Relaxed structures: SnSb6Te10

In SnSb6Te10, every Sb atom was replaced by Sc or In. Each began in the structure of SnSb6Te10, and the atoms and the lattice relaxed within its symmetry.

SnSb6Te10 (R-3m), relaxed in rVV10:
{"group": "R-3m", "cell": {"a": 4.413, "c": 103.139}, "sites": [["Sb", "6c", 0, 0, 0.2353], ["Sb", "6c", 0, 0, 0.295], ["Sb", "6c", 0, 0, 0.4702], ["Sn", "3a", 0, 0, 0], ["Te", "6c", 0, 0, 0.0548], ["Te", "6c", 0, 0, 0.1174], ["Te", "6c", 0, 0, 0.1799], ["Te", "6c", 0, 0, 0.3521], ["Te", "6c", 0, 0, 0.4147]]}

SnSb6Te10 (R-3m), relaxed in r2SCAN+D3(BJ)-ATM:
{"group": "R-3m", "cell": {"a": 4.306, "c": 104.351}, "sites": [["Sb", "6c", 0, 0, 0.2349], ["Sb", "6c", 0, 0, 0.2961], ["Sb", "6c", 0, 0, 0.4695], ["Sn", "3a", 0, 0, 0], ["Te", "6c", 0, 0, 0.0532], ["Te", "6c", 0, 0, 0.1172], ["Te", "6c", 0, 0, 0.1811], ["Te", "6c", 0, 0, 0.3515], ["Te", "6c", 0, 0, 0.4156]]}

SnSc6Te10 (R-3m), relaxed in rVV10:
{"group": "R-3m", "cell": {"a": 4.207, "c": 103.271}, "sites": [["Sc", "6c", 0, 0, 0.2342], ["Sc", "6c", 0, 0, 0.2951], ["Sc", "6c", 0, 0, 0.4695], ["Sn", "3a", 0, 0, 0], ["Te", "6c", 0, 0, 0.053], ["Te", "6c", 0, 0, 0.1177], ["Te", "6c", 0, 0, 0.1824], ["Te", "6c", 0, 0, 0.3532], ["Te", "6c", 0, 0, 0.4178]]}

SnIn6Te10 (R-3m), relaxed in rVV10:
{"group": "R-3m", "cell": {"a": 4.4, "c": 98.916}, "sites": [["In", "6c", 0, 0, 0.2351], ["In", "6c", 0, 0, 0.2936], ["In", "6c", 0, 0, 0.4713], ["Sn", "3a", 0, 0, 0], ["Te", "6c", 0, 0, 0.0548], ["Te", "6c", 0, 0, 0.1184], ["Te", "6c", 0, 0, 0.1798], ["Te", "6c", 0, 0, 0.3525], ["Te", "6c", 0, 0, 0.4162]]}

SnIn6Te10 (R-3m), relaxed in r2SCAN+D3(BJ)-ATM:
{"group": "R-3m", "cell": {"a": 4.279, "c": 101.168}, "sites": [["In", "6c", 0, 0, 0.2348], ["In", "6c", 0, 0, 0.2949], ["In", "6c", 0, 0, 0.4706], ["Sn", "3a", 0, 0, 0], ["Te", "6c", 0, 0, 0.0528], ["Te", "6c", 0, 0, 0.1179], ["Te", "6c", 0, 0, 0.1814], ["Te", "6c", 0, 0, 0.3517], ["Te", "6c", 0, 0, 0.4172]]}

SnIn6Te10 (R-3m), held on the lattice of SnSb6Te10, relaxed in r2SCAN+D3(BJ):
{"group": "R-3m", "cell": {"a": 4.297, "c": 104.507}, "sites": [["In", "6c", 0, 0, 0.2341], ["In", "6c", 0, 0, 0.2958], ["In", "6c", 0, 0, 0.4705], ["Sn", "3a", 0, 0, 0], ["Te", "6c", 0, 0, 0.0514], ["Te", "6c", 0, 0, 0.1182], ["Te", "6c", 0, 0, 0.182], ["Te", "6c", 0, 0, 0.3512], ["Te", "6c", 0, 0, 0.4184]]}

SnIn6Te10 (R-3m), held on the lattice of SnSb6Te10, relaxed in rVV10:
{"group": "R-3m", "cell": {"a": 4.409, "c": 103.399}, "sites": [["In", "6c", 0, 0, 0.2341], ["In", "6c", 0, 0, 0.2943], ["In", "6c", 0, 0, 0.4716], ["Sn", "3a", 0, 0, 0], ["Te", "6c", 0, 0, 0.0534], ["Te", "6c", 0, 0, 0.1191], ["Te", "6c", 0, 0, 0.1801], ["Te", "6c", 0, 0, 0.3519], ["Te", "6c", 0, 0, 0.4179]]}
